Relaxed structures from a DFT study of these cases:
- C in place of one Nb atom in the top plane of the Nb(110) surface
- C in place of one Nb atom 2.2 Å below the Nb(110) surface
- C in place of one Nb atom 4.6 Å below the Nb(110) surface

They can include metastable forms, forms that only their symmetry keeps from distorting, and reference structures, such as a clean host or a free molecule. Many lattices were held, and may come from another functional. Learned potentials proposed many of the starting structures, and made any amorphous part.

A slab (1 C and 47 Nb atoms), relaxed in rev-vdW-DF2 with the first 16 atoms held:
48
Lattice="8.0564 0 0 -2.6855 7.5957 0 0 0 25.1" pbc="T T F"
Nb 4.028 0 5.5
Nb 6.714 0.949 5.5
Nb 1.343 1.899 5.5
Nb 4.028 2.848 5.5
Nb -1.343 3.798 5.5
Nb 1.343 4.747 5.5
Nb 4.028 5.697 5.5
Nb -1.343 6.646 5.5
Nb 0 0 7.826
Nb 2.686 0.949 7.826
Nb 5.371 1.899 7.826
Nb 0 2.848 7.826
Nb 2.686 3.798 7.826
Nb 5.371 4.747 7.826
Nb 0 5.697 7.826
Nb 2.686 6.646 7.826
Nb 4.023 2.838 10.131
Nb 1.337 4.738 10.131
Nb 4.031 5.698 10.142
Nb 6.723 0.955 10.168
Nb 1.336 1.888 10.182
Nb 6.709 3.801 10.162
Nb -1.338 6.655 10.168
Nb 1.35 7.59 10.163
Nb 2.668 3.766 12.428
Nb 5.402 4.744 12.433
Nb 2.678 6.668 12.434
Nb 2.669 0.92 12.511
Nb 5.383 1.903 12.468
Nb -0.016 2.819 12.511
Nb 0.007 5.705 12.468
Nb 5.369 7.586 12.537
Nb 3.938 5.557 14.6
Nb 4.071 0.011 14.802
Nb 1.389 1.951 14.84
Nb 4.069 2.802 14.784
Nb -1.335 3.834 14.802
Nb 1.297 4.762 14.784
Nb 6.797 0.868 14.998
Nb -1.436 6.69 14.998
C 4.801 6.776 16.281
Nb 2.855 1 17.002
Nb 0.008 3.015 17.002
Nb 5.331 4.833 16.993
Nb 2.793 6.627 16.994
Nb 5.302 1.896 17.078
Nb 2.704 3.809 17.061
Nb 0.036 5.62 17.077

A slab (1 C and 47 Nb atoms), relaxed in rev-vdW-DF2 with the first 16 atoms held:
48
Lattice="8.0564 0 0 -2.6855 7.5957 0 0 0 25.1" pbc="T T F"
Nb 4.028 0 5.5
Nb 6.714 0.949 5.5
Nb 1.343 1.899 5.5
Nb 4.028 2.848 5.5
Nb -1.343 3.798 5.5
Nb 1.343 4.747 5.5
Nb 4.028 5.697 5.5
Nb -1.343 6.646 5.5
Nb 0 0 7.826
Nb 2.686 0.949 7.826
Nb 5.371 1.899 7.826
Nb 0 2.848 7.826
Nb 2.686 3.798 7.826
Nb 5.371 4.747 7.826
Nb 0 5.697 7.826
Nb 2.686 6.646 7.826
Nb 4.046 2.862 10.145
Nb 1.35 4.768 10.145
Nb 4.029 0.001 10.155
Nb 6.7 0.938 10.159
Nb 1.341 1.896 10.153
Nb -1.342 3.799 10.155
Nb 4.034 5.704 10.173
Nb -1.349 6.629 10.159
Nb 2.679 3.787 12.436
Nb 0.02 0.027 12.458
Nb 2.694 0.938 12.47
Nb 5.372 1.905 12.456
Nb -0.012 2.852 12.469
Nb 5.344 4.772 12.509
Nb 0.006 5.7 12.455
Nb 2.719 6.629 12.509
Nb 4.03 0.054 14.74
Nb -1.29 3.817 14.74
Nb 1.376 1.944 14.81
Nb 4.062 2.914 14.797
Nb 1.394 4.8 14.797
Nb 6.785 0.895 14.862
Nb -1.416 6.694 14.862
C 4.702 6.648 15.797
Nb 5.268 4.871 16.762
Nb 2.838 6.588 16.761
Nb 2.793 0.965 17.005
Nb 5.413 1.889 17.005
Nb -0.019 2.954 17.005
Nb -0.021 5.732 17.005
Nb 2.652 3.748 17.075
Nb 0.192 0.27 17.398

A slab (1 C and 47 Nb atoms), relaxed in rev-vdW-DF2 with the first 16 atoms held:
48
Lattice="8.0564 0 0 -2.6855 7.5957 0 0 0 25.1" pbc="T T F"
Nb 4.028 0 5.5
Nb 6.714 0.949 5.5
Nb 1.343 1.899 5.5
Nb 4.028 2.848 5.5
Nb -1.343 3.798 5.5
Nb 1.343 4.747 5.5
Nb 4.028 5.697 5.5
Nb -1.343 6.646 5.5
Nb 0 0 7.826
Nb 2.686 0.949 7.826
Nb 5.371 1.899 7.826
Nb 0 2.848 7.826
Nb 2.686 3.798 7.826
Nb 5.371 4.747 7.826
Nb 0 5.697 7.826
Nb 2.686 6.646 7.826
Nb 4.003 0.014 10.139
Nb 6.688 0.935 10.156
Nb 1.335 1.901 10.151
Nb 4.037 2.869 10.152
Nb -1.341 3.793 10.167
Nb 1.344 4.771 10.156
Nb 4.029 5.693 10.161
Nb -1.362 6.626 10.153
Nb 8.038 0.011 12.439
Nb 2.649 0.967 12.443
Nb 2.661 3.8 12.439
Nb 5.348 1.926 12.466
Nb -0.015 2.851 12.478
Nb 5.329 4.769 12.529
Nb -0.041 5.699 12.465
Nb 2.653 6.661 12.566
Nb -1.278 3.741 14.747
C 2.969 6.436 14.669
Nb 3.824 0.134 14.758
Nb 6.695 0.8 14.787
Nb 1.35 1.883 14.782
Nb 4.064 2.907 14.837
Nb 1.467 4.801 14.787
Nb -1.396 6.578 14.838
Nb 5.42 4.701 16.8
Nb 2.857 6.514 16.757
Nb 2.753 0.89 17.044
Nb 5.44 1.83 17.028
Nb 0.041 2.808 16.993
Nb 0.078 5.639 17.027
Nb 0.119 0.04 17.103
Nb 2.677 3.657 17.103

A slab (1 C and 47 Nb atoms), relaxed in rev-vdW-DF2 with the first 16 atoms held:
48
Lattice="8.0564 0 0 -2.6855 7.5957 0 0 0 25.1" pbc="T T F"
Nb 4.028 0 5.5
Nb 6.714 0.949 5.5
Nb 1.343 1.899 5.5
Nb 4.028 2.848 5.5
Nb -1.343 3.798 5.5
Nb 1.343 4.747 5.5
Nb 4.028 5.697 5.5
Nb -1.343 6.646 5.5
Nb 0 0 7.826
Nb 2.686 0.949 7.826
Nb 5.371 1.899 7.826
Nb 0 2.848 7.826
Nb 2.686 3.798 7.826
Nb 5.371 4.747 7.826
Nb 0 5.697 7.826
Nb 2.686 6.646 7.826
Nb 6.683 0.961 10.113
Nb 1.371 1.931 10.12
Nb 6.704 3.786 10.143
Nb -1.329 6.617 10.111
Nb 4.034 2.858 10.189
Nb 1.353 4.756 10.192
Nb 4.017 5.69 10.175
Nb 1.336 7.583 10.157
Nb 0.114 0.146 12.282
Nb 2.753 0.911 12.475
Nb 5.343 1.839 12.503
Nb -0.044 2.889 12.466
Nb -0.03 5.663 12.502
Nb 2.672 3.759 12.557
Nb 5.298 4.771 12.59
Nb 2.745 6.592 12.615
C 4.648 6.505 13.769
Nb 6.786 0.835 14.795
Nb 1.375 1.758 14.825
Nb -1.421 6.536 14.81
Nb 4.034 2.705 14.875
Nb 6.672 3.7 14.876
Nb 1.256 4.576 14.858
Nb 1.368 7.448 14.92
Nb 3.804 5.517 15.389
Nb 5.429 1.742 17.019
Nb 0.065 5.483 17.016
Nb 2.691 0.722 17.087
Nb 0.025 2.633 17.098
Nb 2.704 3.444 17.127
Nb -2.554 7.423 17.071
Nb 5.517 4.484 17.224

A slab (1 C and 47 Nb atoms), relaxed in rev-vdW-DF2 with the first 16 atoms held:
48
Lattice="8.0564 0 0 -2.6855 7.5957 0 0 0 25.1" pbc="T T F"
Nb 4.028 0 5.5
Nb 6.714 0.949 5.5
Nb 1.343 1.899 5.5
Nb 4.028 2.848 5.5
Nb -1.343 3.798 5.5
Nb 1.343 4.747 5.5
Nb 4.028 5.697 5.5
Nb -1.343 6.646 5.5
Nb 0 0 7.826
Nb 2.686 0.949 7.826
Nb 5.371 1.899 7.826
Nb 0 2.848 7.826
Nb 2.686 3.798 7.826
Nb 5.371 4.747 7.826
Nb 0 5.697 7.826
Nb 2.686 6.646 7.826
Nb 1.234 7.441 9.975
Nb -1.307 3.847 10.146
Nb 1.367 1.927 10.172
Nb 1.383 4.7 10.178
Nb 4.048 5.729 10.172
Nb -1.4 6.668 10.178
Nb 6.62 1.004 10.252
Nb 4.112 2.778 10.253
C 4.848 1.158 11.505
Nb 2.873 1.046 12.438
Nb 2.717 6.854 12.438
Nb 0.065 0.018 12.488
Nb 0.007 2.859 12.484
Nb 2.684 3.863 12.488
Nb 5.383 4.756 12.484
Nb 0.033 5.739 12.471
Nb 4.082 0.069 14.817
Nb 6.76 1.046 14.756
Nb 1.402 1.983 14.799
Nb 4.111 2.919 14.755
Nb -1.265 3.9 14.822
Nb 1.42 4.824 14.77
Nb 4.094 5.775 14.798
Nb -1.29 6.74 14.77
Nb 0.071 0.074 17.01
Nb 2.752 1.04 17.029
Nb 5.437 1.983 16.991
Nb 0.057 2.915 17.039
Nb 2.741 3.884 17.01
Nb 5.424 4.817 17.039
Nb 0.074 5.792 17.009
Nb 2.757 6.732 17.029

A slab (1 C and 47 Nb atoms), relaxed in rev-vdW-DF2 with the first 16 atoms held:
48
Lattice="8.0564 0 0 -2.6855 7.5957 0 0 0 25.1" pbc="T T F"
Nb 4.028 0 5.5
Nb 6.714 0.949 5.5
Nb 1.343 1.899 5.5
Nb 4.028 2.848 5.5
Nb -1.343 3.798 5.5
Nb 1.343 4.747 5.5
Nb 4.028 5.697 5.5
Nb -1.343 6.646 5.5
Nb 0 0 7.826
Nb 2.686 0.949 7.826
Nb 5.371 1.899 7.826
Nb 0 2.848 7.826
Nb 2.686 3.798 7.826
Nb 5.371 4.747 7.826
Nb 0 5.697 7.826
Nb 2.686 6.646 7.826
Nb -1.353 3.832 10.109
Nb 1.32 4.763 10.123
Nb 1.307 7.594 10.109
Nb 6.692 0.965 10.16
Nb 1.321 1.92 10.154
Nb 4.001 5.711 10.154
Nb -1.37 6.666 10.173
Nb 4.054 2.83 10.297
Nb 2.764 1.079 12.449
C 4.202 2.725 12.449
Nb -0.169 2.766 12.449
Nb 5.275 4.63 12.449
Nb 2.707 6.833 12.449
Nb -2.653 7.573 12.448
Nb 2.394 4.004 12.453
Nb -0.02 5.711 12.467
Nb 4.034 2.844 14.608
Nb 3.995 0.011 14.808
Nb 6.681 0.973 14.759
Nb 1.318 1.934 14.757
Nb 6.692 3.825 14.808
Nb 1.307 4.773 14.785
Nb 3.988 5.708 14.757
Nb -1.374 6.669 14.759
Nb 8.053 0.003 16.954
Nb 2.716 1.015 16.991
Nb 5.363 1.905 17.013
Nb -0.004 2.842 17.021
Nb 2.681 3.802 17.027
Nb 5.319 4.696 16.991
Nb 0.008 5.691 16.986
Nb 2.69 6.652 17.021
